Relaxed point defects in Pr3Re2O9 (P-1)

Each is one defect in a periodic cell, named by the atoms that it adds and removes. Nearby atoms may have rearranged, and its site needn't be the most stable one. Unless it was free, the lattice is the bulk crystal's, which may come from another functional.

Re in place of one O atom (O53Pr18Re13, charge +1, atomic moments summing to 1.9 μB), loosely relaxed in r2SCAN:
84
Lattice="8.0988 6.372 -0.0018 8.8234 -6.3684 -0.0004 2.8598 -1.566 -10.6196" pbc="T T T"
O 11.512 -6.666 -9.985
O 5.651 -0.42 -9.95
O 16.888 -0.316 -10.016
O 11.272 -0.426 -9.856
O 8.338 -0.273 -9.933
O 13.933 -0.293 -9.945
Re 10.102 -5.345 -9.695
Re 12.569 1.008 -9.656
Re 6.923 0.992 -9.63
Pr 7.197 -2.475 -9.386
Pr 12.821 -2.438 -9.334
Pr 9.62 3.962 -9.309
O 14.347 -4.434 -8.678
O 8.831 -4.324 -8.699
O 11.464 -4.348 -8.663
O 13.912 2.033 -8.697
O 11.259 1.905 -8.588
O 8.187 2.024 -8.559
Pr 4.145 0.134 -7.921
Pr 9.82 0.18 -7.791
Pr 15.546 0.388 -7.703
O 11.276 4.397 -7.69
O 8.715 -1.884 -7.584
O 14.432 -1.758 -7.564
O 17.732 -0.86 -7.627
O 6.042 -1.412 -7.389
O 11.704 -1.426 -7.264
Pr 10.333 -3.488 -6.605
Pr 6.608 2.534 -6.639
Pr 12.641 2.796 -6.633
O 6.905 -3.585 -6.286
O 12.92 -3.485 -6.165
O 11.475 -5.884 -6.063
Re 7.417 -1.711 -6.07
O 8.003 0.284 -6.103
O 13.712 0.414 -6.08
Re 9.957 4.959 -6.121
Re 13.182 -1.553 -6.004
O 8.845 3.246 -5.958
O 8.791 -5.226 -5.806
O 5.346 0.611 -5.753
O 10.996 0.841 -5.731
O 11.321 4.169 -5.067
O 8.901 -2.197 -5.017
O 14.819 -1.894 -4.953
Re 16.86 -1.676 -4.771
Re 10.081 -6.055 -4.62
Re 6.705 0.008 -4.562
O 6.22 -1.928 -4.452
Re 12.382 0.169 -4.54
O 12 -1.797 -4.403
O 10.544 -4.068 -4.269
O 6.992 1.987 -4.301
O 12.787 2.094 -4.288
Pr 7.077 -4.452 -4.044
Pr 12.863 -4.46 -3.959
Pr 9.456 1.836 -3.977
O 8.202 -0.12 -3.318
O 2.6 0.009 -3.256
O 16.657 -0.025 -3.348
O 13.812 -0.029 -3.218
O 5.438 0.122 -3.05
O 11.044 0.206 -3.103
Pr 4.27 -1.967 -2.919
Pr 9.977 -1.983 -2.927
Pr 15.43 -1.841 -2.343
O 8.454 -3.714 -2.089
O 5.831 -3.649 -1.964
O 10.863 2.701 -2.039
O 5.222 2.733 -1.927
O 8.217 2.683 -1.86
O 11.441 -3.691 -1.844
Pr 10.141 -5.608 -1.233
Pr 6.955 0.714 -1.233
Pr 12.523 0.855 -1.249
Re 7.203 -2.687 -0.998
Re 9.613 3.668 -0.961
Re 12.716 -2.685 -0.886
O 2.788 -1.299 -0.788
O 8.505 -1.306 -0.794
O 5.811 -1.374 -0.672
O 11.397 -1.335 -0.644
O 14.031 -1.258 -0.608
O 8.206 5.042 -0.629

Re in place of one O atom (O53Pr18Re13, charge +3), loosely relaxed in r2SCAN:
84
Lattice="8.0988 6.372 -0.0018 8.8234 -6.3684 -0.0004 2.8598 -1.566 -10.6196" pbc="T T T"
O 11.35 -6.679 -10.088
O 8.314 -0.215 -9.973
O 14.015 -0.159 -9.976
O 11.284 -0.324 -9.935
O 5.624 -0.323 -9.85
Re 6.929 1.101 -9.695
Re 12.524 1.077 -9.714
Re 10.249 -5.2 -9.592
Pr 9.751 3.778 -9.518
Pr 7.162 -2.353 -9.419
Pr 12.957 -2.341 -9.429
O 11.552 -4.175 -8.812
O 17.188 -0.564 -8.82
O 8.793 -4.325 -8.702
O 14.426 -4.317 -8.664
O 8.217 2.096 -8.669
O 13.807 2.196 -8.746
O 11.244 2.019 -8.601
Pr 4.266 0.272 -7.773
Pr 9.781 0.326 -7.76
Pr 15.2 0.533 -7.848
O 8.645 -1.792 -7.578
O 10.999 4.609 -7.609
O 14.394 -1.767 -7.536
O 11.565 -1.426 -7.365
O 5.89 -1.507 -7.277
Re 10.003 -6.621 -7.072
Pr 10.192 -3.348 -6.658
Pr 6.811 2.713 -6.555
Pr 12.699 2.806 -6.595
O 12.566 -3.596 -6.377
O 6.966 -3.662 -6.313
O 9.212 2.727 -6.276
O 13.55 0.292 -6.197
Re 7.384 -1.68 -6.06
Re 13.022 -1.657 -6.113
O 8.012 0.215 -6.105
O 16.625 0.456 -5.922
O 2.794 -0.015 -5.785
O 5.465 0.813 -5.799
Re 9.937 4.407 -5.837
O 10.977 0.766 -5.712
O 8.72 -2.377 -4.898
O 14.314 -2.394 -4.89
O 11.334 3.776 -4.788
O 11.693 -1.857 -4.589
Re 12.359 0.076 -4.607
Re 10.022 -6.288 -4.495
O 10.361 -4.436 -4.497
O 6.104 -1.871 -4.49
Re 6.717 0.046 -4.546
O 8.586 4.509 -4.432
O 12.923 1.936 -4.334
O 7.154 1.97 -4.279
Pr 12.841 -4.35 -4.09
Pr 7.169 -4.391 -4.012
Pr 9.526 1.85 -3.953
O 8.177 -0.168 -3.317
O 13.787 -0.213 -3.327
O 8.611 -6.06 -3.129
O 2.453 -0.178 -3.141
O 5.385 0.24 -3.11
O 11.083 0.232 -3.084
Pr 15.577 -1.834 -2.87
Pr 4.361 -1.9 -2.766
Pr 9.955 -1.875 -2.85
O 8.502 -3.593 -1.985
O 11.516 -3.621 -2.037
O 8.302 2.732 -1.964
O 5.324 2.809 -1.995
O 10.932 2.757 -2.019
O 5.885 -3.662 -1.933
Pr 12.562 0.847 -1.401
Pr 6.903 0.874 -1.286
Pr 10.113 -5.478 -1.236
Re 12.829 -2.61 -0.998
Re 9.647 3.739 -1.004
Re 7.227 -2.607 -0.945
O 11.412 -1.296 -0.762
O 8.481 -1.213 -0.767
O 8.25 5.087 -0.809
O 2.837 -1.258 -0.727
O 5.796 -1.321 -0.697
O 14.069 -1.148 -0.732

Re in place of one O atom (O53Pr18Re13, charge +5), loosely relaxed in r2SCAN:
84
Lattice="8.0988 6.372 -0.0018 8.8234 -6.3684 -0.0004 2.8598 -1.566 -10.6196" pbc="T T T"
O 8.328 -0.282 -9.911
O 11.258 -0.328 -9.917
O 13.948 -0.234 -9.93
O 11.509 -6.7 -9.829
O 5.65 -0.398 -9.787
O 16.931 -0.35 -9.835
Re 12.548 1.079 -9.682
Re 10.134 -5.33 -9.622
Re 6.926 1.027 -9.633
Pr 12.871 -2.439 -9.373
Pr 9.572 3.909 -9.42
Pr 7.236 -2.443 -9.293
O 11.496 -4.312 -8.691
O 13.875 2.066 -8.661
O 8.863 -4.353 -8.581
O 14.43 -4.382 -8.613
O 8.226 2.031 -8.613
O 11.26 2.036 -8.646
Pr 15.387 0.332 -7.852
Pr 4.171 0.266 -7.777
Pr 9.814 0.299 -7.819
O 14.354 -1.805 -7.557
O 8.697 -1.792 -7.527
O 11.128 4.485 -7.416
O 17.14 -1.481 -7.308
O 11.612 -1.435 -7.309
O 5.968 -1.463 -7.248
Pr 10.305 -3.391 -6.741
Pr 6.805 2.723 -6.601
Pr 12.665 2.785 -6.615
O 10.994 -6.029 -6.356
O 6.979 -3.608 -6.297
O 12.699 -3.567 -6.3
O 13.618 0.308 -6.187
O 9.226 2.827 -6.183
Re 13.087 -1.627 -6.073
Re 9.706 4.65 -6.14
Re 7.42 -1.694 -6.044
O 8.024 0.248 -6.033
O 11.048 0.762 -5.77
O 5.357 0.666 -5.693
O 16.374 0.59 -5.563
O 8.751 -2.297 -4.889
O 14.449 -2.265 -4.883
Re 9.865 -5.999 -4.782
O 11.113 3.982 -4.719
Re 12.396 0.122 -4.579
O 10.448 -4.204 -4.496
O 6.16 -1.885 -4.455
O 11.85 -1.808 -4.472
Re 6.703 0.09 -4.497
O 12.824 2.066 -4.35
O 7.124 1.969 -4.267
Pr 9.555 1.648 -4.105
Pr 7.05 -4.313 -3.998
Pr 12.883 -4.335 -4.011
Re 9.645 4.769 -3.665
O 2.675 -0.017 -3.437
O 8.168 -0.173 -3.26
O 13.881 0.014 -3.338
O 11.126 0.208 -3.071
O 17.063 0.006 -3.015
O 5.445 0.223 -3.027
Pr 4.489 -1.964 -2.768
Pr 9.99 -1.919 -2.849
Pr 15.338 -1.73 -2.747
O 8.591 3.453 -2.676
O 8.519 -3.685 -2
O 11.509 -3.689 -1.968
O 10.917 2.764 -1.976
O 5.886 -3.671 -1.89
O 5.336 2.766 -1.929
Pr 6.914 0.737 -1.166
Pr 12.559 0.838 -1.21
Pr 10.108 -5.431 -1.081
Re 7.259 -2.682 -0.927
Re 12.787 -2.684 -0.929
Re 9.753 3.87 -0.924
O 11.422 -1.353 -0.687
O 5.848 -1.334 -0.662
O 8.514 -1.28 -0.735
O 14.064 -1.217 -0.743
O 2.916 -1.208 -0.637
O 8.235 5.004 -0.624

Re in place of one O atom (O53Pr18Re13, charge +7, atomic moments summing to 1.9 μB), loosely relaxed in r2SCAN:
84
Lattice="8.0988 6.372 -0.0018 8.8234 -6.3684 -0.0004 2.8598 -1.566 -10.6196" pbc="T T T"
O 7.864 -0.355 -10.234
O 11.548 -6.595 -9.903
O 16.901 -0.285 -9.868
O 11.19 -0.323 -9.842
O 13.956 -0.211 -9.812
Re 10.171 -5.293 -9.653
Re 12.514 1.005 -9.679
Re 7.025 1.205 -9.732
Pr 7.563 -2.644 -9.428
Pr 12.799 -2.445 -9.444
Pr 18.164 -2.281 -9.41
Re 4.355 -2.585 -9.288
O 14.18 -4.658 -9.148
O 5.508 -1.271 -8.699
O 11.259 2.164 -8.689
O 13.738 2.321 -8.68
O 11.386 -4.24 -8.612
O 8.204 2.067 -8.613
O 8.846 -4.43 -8.478
Pr 15.504 0.207 -7.71
Pr 12.902 -5.886 -7.633
O 3.213 -1.851 -7.624
Pr 9.884 0.449 -7.573
O 14.283 -1.978 -7.547
O 8.536 -1.596 -7.536
O 17.237 -1.439 -7.323
O 11.525 -1.453 -7.236
Pr 10.131 -3.635 -6.521
O 9.439 2.732 -6.369
Pr 7.052 2.888 -6.441
O 12.489 -3.656 -6.272
O 7.007 -3.494 -6.305
Pr 12.696 2.764 -6.341
Re 12.991 -1.73 -6.112
O 13.666 0.173 -6.131
Re 9.9 4.637 -6.091
O 11.233 -6.178 -6.033
O 5.691 0.886 -5.955
Re 7.586 -1.65 -5.882
O 8.369 0.274 -5.778
O 8.584 -5.706 -5.66
O 11.226 0.891 -5.702
O 14.271 -2.409 -4.891
O 5.931 -1.693 -4.9
O 11.177 3.93 -4.863
O 8.804 -2.367 -4.761
Re 6.792 0.167 -4.551
O 8.553 4.436 -4.63
Re 9.959 -6.382 -4.53
O 11.745 -1.768 -4.483
Re 12.436 0.094 -4.482
O 10.397 -4.476 -4.22
O 12.981 2.011 -4.176
O 7.235 2.064 -4.215
Pr 7.28 -4.468 -3.958
Pr 12.789 -4.352 -3.991
Pr 9.637 2.002 -4.028
O 13.893 -0.165 -3.382
O 2.478 -0.345 -3.202
O 8.103 -0.136 -3.177
O 5.405 0.268 -3.203
O 11.135 0.338 -3.071
Pr 15.594 -1.936 -2.99
O 16.757 0.145 -3.012
Pr 4.41 -1.904 -2.949
Pr 10.001 -1.749 -2.692
O 5.969 -3.588 -1.966
O 8.554 -3.565 -2.001
O 5.334 2.802 -2.022
O 11.574 -3.538 -1.915
O 8.355 2.887 -1.945
O 11.036 2.899 -1.912
Pr 10.089 -5.367 -1.416
Pr 6.901 0.934 -1.33
Pr 12.589 1.004 -1.225
Re 12.936 -2.483 -1.014
Re 7.257 -2.609 -0.948
O 14.207 -1.093 -0.897
Re 9.673 3.744 -0.91
O 5.863 -1.252 -0.836
O 8.531 -1.209 -0.731
O 11.508 -1.198 -0.705
O 2.732 -1.096 -0.354
O 8.366 5.181 -0.281

Re in place of one O atom (O53Pr18Re13, charge -1), loosely relaxed in r2SCAN:
84
Lattice="8.0988 6.372 -0.0018 8.8234 -6.3684 -0.0004 2.8598 -1.566 -10.6196" pbc="T T T"
O 11.511 -6.658 -10.001
O 5.641 -0.423 -9.965
O 13.92 -0.301 -9.955
O 16.877 -0.312 -10.048
O 11.262 -0.433 -9.854
O 8.332 -0.288 -9.942
Re 10.092 -5.352 -9.704
Re 12.566 1.01 -9.656
Re 6.912 0.986 -9.631
Pr 7.181 -2.468 -9.389
Pr 12.817 -2.432 -9.306
Pr 9.619 3.968 -9.284
O 14.344 -4.431 -8.672
O 8.816 -4.322 -8.722
O 11.455 -4.34 -8.674
O 13.908 2.032 -8.696
O 11.247 1.899 -8.585
O 8.194 2.005 -8.578
Pr 4.125 0.149 -7.899
Pr 9.834 0.157 -7.78
O 17.731 -0.82 -7.67
Pr 15.571 0.385 -7.681
O 11.293 4.401 -7.697
O 8.709 -1.897 -7.588
O 14.451 -1.756 -7.569
O 6.054 -1.389 -7.4
O 11.704 -1.444 -7.27
Pr 10.343 -3.509 -6.585
Pr 6.634 2.556 -6.63
Pr 12.617 2.784 -6.618
O 6.882 -3.575 -6.281
O 12.925 -3.491 -6.174
O 11.484 -5.869 -6.07
Re 7.412 -1.711 -6.066
O 8.013 0.282 -6.109
O 13.732 0.413 -6.06
Re 9.939 4.948 -6.117
Re 13.214 -1.556 -5.984
O 8.868 3.197 -6.036
O 8.764 -5.213 -5.832
O 5.358 0.62 -5.748
O 10.998 0.847 -5.742
O 11.355 4.14 -5.066
O 8.915 -2.184 -5.029
O 14.841 -1.909 -4.932
Re 8.11 4.662 -4.721
Re 10.057 -6.096 -4.637
Re 6.722 0.017 -4.561
Re 12.385 0.16 -4.536
O 6.228 -1.92 -4.445
O 11.984 -1.793 -4.405
O 7.02 1.987 -4.306
O 12.793 2.081 -4.274
O 10.518 -4.072 -4.242
Pr 7.089 -4.474 -4.045
Pr 12.831 -4.477 -3.973
Pr 9.474 1.878 -4.011
O 8.214 -0.118 -3.31
O 16.623 0.004 -3.305
O 2.636 0.015 -3.242
O 13.805 -0.04 -3.182
O 11.031 0.209 -3.105
O 5.454 0.129 -3.047
Pr 9.976 -1.979 -2.929
Pr 4.231 -1.943 -2.947
Pr 15.423 -1.821 -2.347
O 8.447 -3.699 -2.095
O 5.822 -3.637 -1.96
O 10.867 2.702 -2.037
O 5.211 2.734 -1.937
O 11.424 -3.681 -1.827
O 8.205 2.674 -1.847
Pr 10.131 -5.623 -1.286
Pr 12.502 0.866 -1.264
Pr 6.963 0.716 -1.234
Re 7.191 -2.679 -1
Re 9.602 3.666 -0.958
Re 12.716 -2.684 -0.882
O 2.79 -1.301 -0.785
O 8.508 -1.306 -0.789
O 5.815 -1.362 -0.651
O 11.399 -1.327 -0.636
O 14.038 -1.266 -0.59
O 8.2 5.044 -0.615

Re in place of one O atom (O53Pr18Re13, charge +2, atomic moments summing to 0.9 μB), loosely relaxed in r2SCAN:
84
Lattice="8.0988 6.372 -0.0018 8.8234 -6.3684 -0.0004 2.8598 -1.566 -10.6196" pbc="T T T"
O 11.511 -6.668 -9.972
O 16.893 -0.304 -9.998
O 5.657 -0.422 -9.942
O 8.341 -0.268 -9.931
O 13.94 -0.279 -9.928
O 11.271 -0.423 -9.847
Re 10.108 -5.339 -9.692
Re 12.559 1.013 -9.657
Re 6.928 0.994 -9.629
Pr 7.196 -2.467 -9.391
Pr 12.821 -2.438 -9.347
Pr 9.626 3.934 -9.34
O 14.356 -4.43 -8.675
O 8.848 -4.33 -8.671
O 13.905 2.051 -8.703
O 11.472 -4.351 -8.646
O 11.257 1.917 -8.585
O 8.195 2.025 -8.554
Pr 4.17 0.134 -7.934
Pr 9.813 0.197 -7.788
Pr 15.5 0.39 -7.744
O 11.264 4.404 -7.689
O 8.714 -1.871 -7.583
O 14.424 -1.764 -7.57
O 17.655 -0.983 -7.599
O 6.033 -1.419 -7.383
O 11.718 -1.424 -7.249
Pr 10.32 -3.462 -6.621
Pr 6.621 2.539 -6.64
Pr 12.653 2.8 -6.636
O 6.916 -3.585 -6.284
Re 9.955 4.944 -6.158
O 11.447 -5.934 -6.077
O 12.938 -3.484 -6.144
Re 7.414 -1.705 -6.069
O 7.992 0.289 -6.101
O 13.697 0.427 -6.096
Re 13.186 -1.555 -6.009
O 8.879 3.221 -5.914
O 8.799 -5.247 -5.815
O 5.333 0.61 -5.755
O 10.995 0.811 -5.716
O 11.283 4.164 -5.073
O 8.894 -2.193 -5.01
O 14.896 -1.836 -4.994
Re 16.894 -1.71 -4.737
Re 10.064 -6.035 -4.632
Re 6.691 0.013 -4.563
O 6.204 -1.924 -4.462
Re 12.395 0.174 -4.539
O 12.06 -1.807 -4.38
O 10.549 -4.062 -4.292
O 6.98 1.997 -4.302
O 12.783 2.098 -4.293
Pr 7.069 -4.431 -4.037
Pr 9.459 1.799 -3.956
Pr 12.871 -4.444 -3.943
O 16.688 -0.022 -3.351
O 8.187 -0.126 -3.318
O 2.57 0.014 -3.29
O 13.834 -0.013 -3.225
O 5.422 0.123 -3.052
O 11.063 0.193 -3.1
Pr 4.271 -1.973 -2.909
Pr 9.979 -1.983 -2.925
Pr 15.415 -1.828 -2.344
O 8.454 -3.709 -2.089
O 5.833 -3.642 -1.967
O 10.863 2.694 -2.037
O 11.444 -3.697 -1.85
O 5.225 2.741 -1.925
O 8.211 2.683 -1.859
Pr 10.139 -5.607 -1.216
Pr 6.946 0.719 -1.232
Pr 12.528 0.857 -1.242
Re 7.207 -2.68 -0.995
Re 9.607 3.664 -0.97
Re 12.711 -2.684 -0.888
O 2.779 -1.293 -0.807
O 8.505 -1.299 -0.799
O 5.807 -1.373 -0.673
O 11.394 -1.337 -0.645
O 14.023 -1.249 -0.611
O 8.201 5.048 -0.645

Re in place of one O atom (O53Pr18Re13, charge +4, atomic moments summing to 0.9 μB), loosely relaxed in r2SCAN:
84
Lattice="8.0988 6.372 -0.0018 8.8234 -6.3684 -0.0004 2.8598 -1.566 -10.6196" pbc="T T T"
O 8.322 -0.277 -9.919
O 11.254 -0.332 -9.924
O 13.945 -0.236 -9.934
O 11.506 -6.695 -9.836
O 5.645 -0.39 -9.799
O 16.929 -0.346 -9.837
Re 12.542 1.074 -9.682
Re 10.134 -5.324 -9.617
Re 6.925 1.03 -9.639
Pr 12.867 -2.436 -9.362
Pr 9.57 3.917 -9.41
Pr 7.229 -2.435 -9.266
O 11.49 -4.309 -8.684
O 13.873 2.059 -8.661
O 14.423 -4.381 -8.62
O 8.86 -4.348 -8.577
O 8.221 2.037 -8.617
O 11.258 2.036 -8.647
Pr 4.181 0.255 -7.773
Pr 9.812 0.3 -7.813
Pr 15.391 0.336 -7.843
O 14.357 -1.8 -7.555
O 8.703 -1.781 -7.526
O 11.12 4.485 -7.425
O 5.95 -1.463 -7.268
O 17.149 -1.467 -7.315
O 11.608 -1.425 -7.312
Pr 10.294 -3.376 -6.715
Pr 6.79 2.707 -6.589
Pr 12.672 2.8 -6.608
O 11.011 -6.034 -6.344
O 6.968 -3.601 -6.302
O 12.695 -3.553 -6.299
O 13.627 0.314 -6.182
O 9.204 2.836 -6.184
Re 13.086 -1.614 -6.067
Re 9.705 4.654 -6.13
Re 7.414 -1.671 -6.031
O 8.042 0.264 -6.045
O 11.047 0.778 -5.773
O 5.345 0.685 -5.709
O 16.403 0.62 -5.575
O 8.756 -2.34 -4.88
O 14.454 -2.266 -4.879
Re 9.884 -6.003 -4.776
O 11.098 3.952 -4.722
Re 12.395 0.123 -4.58
O 10.479 -4.211 -4.481
O 6.142 -1.906 -4.464
O 11.84 -1.805 -4.475
Re 6.714 0.053 -4.526
O 7.127 1.955 -4.284
O 12.834 2.065 -4.348
Pr 9.539 1.645 -4.108
Pr 7.059 -4.306 -4.012
Pr 12.911 -4.346 -4.021
Re 9.622 4.756 -3.656
O 2.68 -0.036 -3.434
O 8.183 -0.182 -3.251
O 13.884 0.012 -3.333
O 11.123 0.209 -3.07
O 17.048 0.008 -3.019
O 5.445 0.204 -3.036
Pr 9.978 -1.919 -2.863
Pr 4.485 -1.965 -2.784
Pr 15.341 -1.732 -2.746
O 8.582 3.415 -2.638
O 8.52 -3.687 -1.997
O 11.515 -3.692 -1.967
O 10.929 2.768 -1.966
O 5.891 -3.669 -1.892
O 5.342 2.763 -1.927
Pr 6.913 0.735 -1.199
Pr 12.564 0.839 -1.218
Pr 10.106 -5.434 -1.088
Re 7.257 -2.678 -0.925
Re 12.784 -2.684 -0.932
Re 9.754 3.872 -0.923
O 11.427 -1.35 -0.681
O 5.852 -1.333 -0.659
O 8.522 -1.287 -0.729
O 14.068 -1.217 -0.746
O 2.916 -1.206 -0.628
O 8.24 5.016 -0.614

Re in place of one O atom (O53Pr18Re13, charge +6, atomic moments summing to 0.9 μB), loosely relaxed in r2SCAN:
84
Lattice="8.0988 6.372 -0.0018 8.8234 -6.3684 -0.0004 2.8598 -1.566 -10.6196" pbc="T T T"
O 7.884 -0.344 -10.203
O 11.548 -6.602 -9.903
O 11.192 -0.307 -9.861
O 16.895 -0.271 -9.89
O 13.961 -0.197 -9.829
Re 10.165 -5.295 -9.657
Re 12.523 1.008 -9.677
Re 7.029 1.211 -9.708
Pr 7.561 -2.632 -9.435
Pr 12.797 -2.414 -9.386
Pr 18.156 -2.269 -9.409
Re 4.367 -2.579 -9.284
O 14.204 -4.612 -9.092
O 5.512 -1.25 -8.703
O 11.258 2.171 -8.698
O 13.742 2.329 -8.678
O 11.395 -4.252 -8.616
O 8.214 2.077 -8.608
O 8.856 -4.413 -8.479
Pr 15.494 0.228 -7.707
Pr 12.905 -5.883 -7.628
O 3.211 -1.854 -7.635
Pr 9.893 0.43 -7.576
O 14.311 -1.921 -7.539
O 8.524 -1.605 -7.526
O 11.507 -1.456 -7.266
O 17.239 -1.413 -7.339
Pr 10.177 -3.591 -6.526
O 9.42 2.74 -6.377
Pr 7.023 2.904 -6.435
O 12.512 -3.644 -6.286
O 6.994 -3.51 -6.301
Pr 12.681 2.742 -6.339
Re 12.995 -1.68 -6.081
O 13.689 0.212 -6.117
Re 9.889 4.633 -6.095
O 11.235 -6.181 -6.035
O 5.699 0.881 -5.956
Re 7.576 -1.674 -5.876
O 8.382 0.245 -5.762
O 8.575 -5.716 -5.652
O 11.211 0.917 -5.732
O 14.282 -2.441 -4.863
O 5.923 -1.702 -4.899
O 11.179 3.933 -4.872
O 8.796 -2.383 -4.757
Re 6.799 0.154 -4.552
O 8.541 4.436 -4.645
Re 9.959 -6.377 -4.54
O 11.716 -1.807 -4.492
Re 12.419 0.05 -4.514
O 10.419 -4.483 -4.229
O 7.253 2.041 -4.209
O 12.947 2.001 -4.165
Pr 7.231 -4.5 -3.96
Pr 12.816 -4.324 -4.012
Pr 9.66 1.997 -4.038
O 13.893 -0.159 -3.356
O 2.447 -0.384 -3.192
O 8.075 -0.179 -3.158
O 5.397 0.269 -3.216
O 11.098 0.306 -3.078
Pr 4.408 -1.906 -2.955
Pr 15.585 -1.923 -2.989
O 16.755 0.151 -3.021
Pr 10.005 -1.759 -2.69
O 5.963 -3.57 -1.97
O 8.544 -3.579 -1.998
O 5.341 2.796 -2.009
O 8.362 2.887 -1.952
O 11.578 -3.551 -1.912
O 11.045 2.893 -1.917
Pr 10.093 -5.379 -1.429
Pr 6.897 0.945 -1.338
Pr 12.601 0.986 -1.299
Re 12.931 -2.491 -1.001
Re 7.263 -2.601 -0.947
O 14.211 -1.114 -0.88
Re 9.678 3.751 -0.927
O 5.87 -1.238 -0.839
O 8.552 -1.23 -0.705
O 11.511 -1.212 -0.695
O 2.733 -1.093 -0.353
O 8.37 5.178 -0.276

O in place of one Pr atom (O55Pr17Re12, charge +1, atomic moments summing to 1.8 μB), loosely relaxed in r2SCAN:
84
Lattice="8.0988 6.372 -0.0018 8.8234 -6.3684 -0.0004 2.8598 -1.566 -10.6196" pbc="T T T"
O 10.751 0.163 -10.115
O 11.513 -6.685 -9.887
O 14.102 -0.186 -9.859
O 16.935 -0.43 -9.843
O 5.538 -0.301 -9.846
Re 12.537 1.042 -9.761
Re 10.094 -5.38 -9.651
O 8.193 -0.288 -9.743
Re 6.905 1.039 -9.673
Pr 7.189 -2.433 -9.49
Pr 12.926 -2.542 -9.416
Pr 9.672 3.876 -9.429
O 11.438 -4.347 -8.675
O 8.217 2.103 -8.662
O 13.866 2.09 -8.675
O 8.807 -4.38 -8.627
O 14.442 -4.36 -8.556
O 11.293 2.007 -8.564
Pr 4.159 0.312 -7.765
Pr 15.392 0.325 -7.832
Pr 9.725 0.353 -7.783
O 14.333 -1.857 -7.553
O 8.647 -1.876 -7.546
O 11.136 4.515 -7.545
O 11.619 -1.422 -7.408
O 17.233 -1.485 -7.28
O 5.921 -1.464 -7.231
Pr 10.146 -3.593 -6.656
Pr 12.603 2.773 -6.678
Pr 6.991 2.797 -6.615
O 6.919 -3.598 -6.278
O 12.535 -3.61 -6.319
O 9.407 2.729 -6.269
O 7.883 0.238 -6.19
O 13.598 0.235 -6.156
O 11.16 -6.144 -6.141
Re 7.383 -1.707 -6.104
Re 13.015 -1.711 -6.125
Re 9.853 4.659 -6.102
O 8.601 -5.621 -5.761
O 10.99 0.662 -5.711
O 5.426 0.757 -5.689
O 14.362 -2.291 -4.958
O 8.732 -2.236 -4.971
O 11.166 4.073 -4.89
Re 9.877 -6.26 -4.545
O 11.759 -1.826 -4.536
Re 12.352 0.119 -4.549
O 8.562 4.571 -4.54
O 10.307 -4.315 -4.36
O 6.214 -1.763 -4.436
Re 6.726 0.227 -4.406
O 12.782 2.022 -4.38
O 7.208 2.086 -4.294
Pr 7.104 -4.44 -4
Pr 12.699 -4.369 -4.007
Pr 9.654 2.02 -3.949
O 8.256 -0.129 -3.52
O 2.522 -0.08 -3.382
O 13.806 -0.133 -3.385
O 16.699 0.217 -3.104
O 5.425 0.338 -3.108
O 11.101 0.263 -3.073
Pr 15.589 -1.976 -2.817
Pr 4.387 -1.861 -2.816
Pr 9.932 -1.91 -2.823
O 5.126 2.886 -2.188
O 8.425 -3.65 -2.137
O 8.484 2.937 -2.082
O 5.882 -3.7 -2.047
O 11.053 2.829 -1.995
O 11.403 -3.594 -1.94
Pr 10.033 -5.434 -1.215
Pr 12.555 0.93 -1.191
Re 12.816 -2.606 -0.977
Re 9.685 3.823 -0.992
Re 7.178 -2.662 -0.933
O 14.139 -1.247 -0.769
O 2.861 -1.136 -0.816
O 5.733 -1.516 -0.671
O 8.63 -1.548 -0.721
O 11.447 -1.247 -0.734
O 8.267 5.128 -0.683
O 8.978 0.937 -0.018

O in place of one Pr atom (O55Pr17Re12, charge +3, atomic moments summing to 1.8 μB), loosely relaxed in r2SCAN:
84
Lattice="8.0988 6.372 -0.0018 8.8234 -6.3684 -0.0004 2.8598 -1.566 -10.6196" pbc="T T T"
O 9.501 0.397 -10.307
O 11.565 -6.672 -9.899
O 5.686 -0.357 -9.854
O 8.241 -0.208 -9.94
O 14.145 -0.215 -9.905
O 16.997 -0.444 -9.819
Re 10.15 -5.361 -9.663
O 11.584 -0.397 -9.672
Re 6.809 1.16 -9.675
Re 12.68 1.046 -9.623
Pr 7.239 -2.458 -9.518
Pr 12.837 -2.453 -9.506
Pr 9.655 3.857 -9.466
O 11.452 -4.316 -8.676
O 8.177 2.075 -8.677
O 13.981 2.09 -8.663
O 8.825 -4.419 -8.63
O 14.336 -4.318 -8.632
O 11.377 1.985 -8.567
Pr 9.793 0.297 -7.895
Pr 15.487 0.235 -7.809
Pr 4.145 0.296 -7.745
O 8.633 -1.868 -7.621
O 14.285 -1.914 -7.586
O 11.127 4.494 -7.576
O 17.207 -1.545 -7.259
O 5.918 -1.478 -7.222
O 11.552 -1.527 -7.213
Pr 10.131 -3.617 -6.668
Pr 7.015 2.747 -6.613
Pr 12.656 2.808 -6.647
O 12.566 -3.662 -6.281
O 6.977 -3.595 -6.27
O 9.438 2.697 -6.281
O 11.123 -6.159 -6.175
O 7.912 0.244 -6.234
O 13.561 0.177 -6.216
Re 13.041 -1.777 -6.135
Re 7.411 -1.686 -6.129
Re 9.867 4.623 -6.112
O 8.554 -5.725 -5.725
O 11.048 0.631 -5.706
O 5.458 0.756 -5.71
O 14.384 -2.257 -4.981
O 8.79 -2.195 -5.023
O 11.228 4.075 -4.937
Re 9.891 -6.294 -4.543
O 11.853 -1.799 -4.46
Re 12.37 0.157 -4.524
O 8.64 4.512 -4.485
O 10.272 -4.345 -4.378
O 6.262 -1.753 -4.448
Re 6.745 0.227 -4.422
O 12.824 2.034 -4.374
O 7.209 2.106 -4.298
Pr 7.184 -4.416 -4.001
Pr 12.684 -4.403 -3.981
Pr 9.642 2.017 -3.965
O 8.297 -0.097 -3.56
O 13.861 -0.121 -3.457
O 2.552 -0.094 -3.397
O 16.735 0.194 -3.078
O 5.454 0.335 -3.115
O 11.155 0.309 -3.066
Pr 15.625 -2 -2.791
Pr 4.408 -1.867 -2.838
Pr 9.939 -1.887 -2.849
O 5.07 2.955 -2.218
O 5.919 -3.689 -2.063
O 8.462 -3.615 -2.12
O 8.482 2.829 -2.009
O 11.055 2.823 -2
O 11.377 -3.598 -1.949
Pr 10.064 -5.458 -1.221
Pr 12.673 0.934 -1.182
Re 12.774 -2.549 -1.013
Re 9.69 3.749 -0.982
Re 7.204 -2.636 -0.948
O 8.581 -1.406 -0.781
O 2.819 -1.186 -0.836
O 11.422 -1.213 -0.781
O 14.125 -1.186 -0.819
O 5.719 -1.53 -0.689
O 8.282 5.061 -0.684
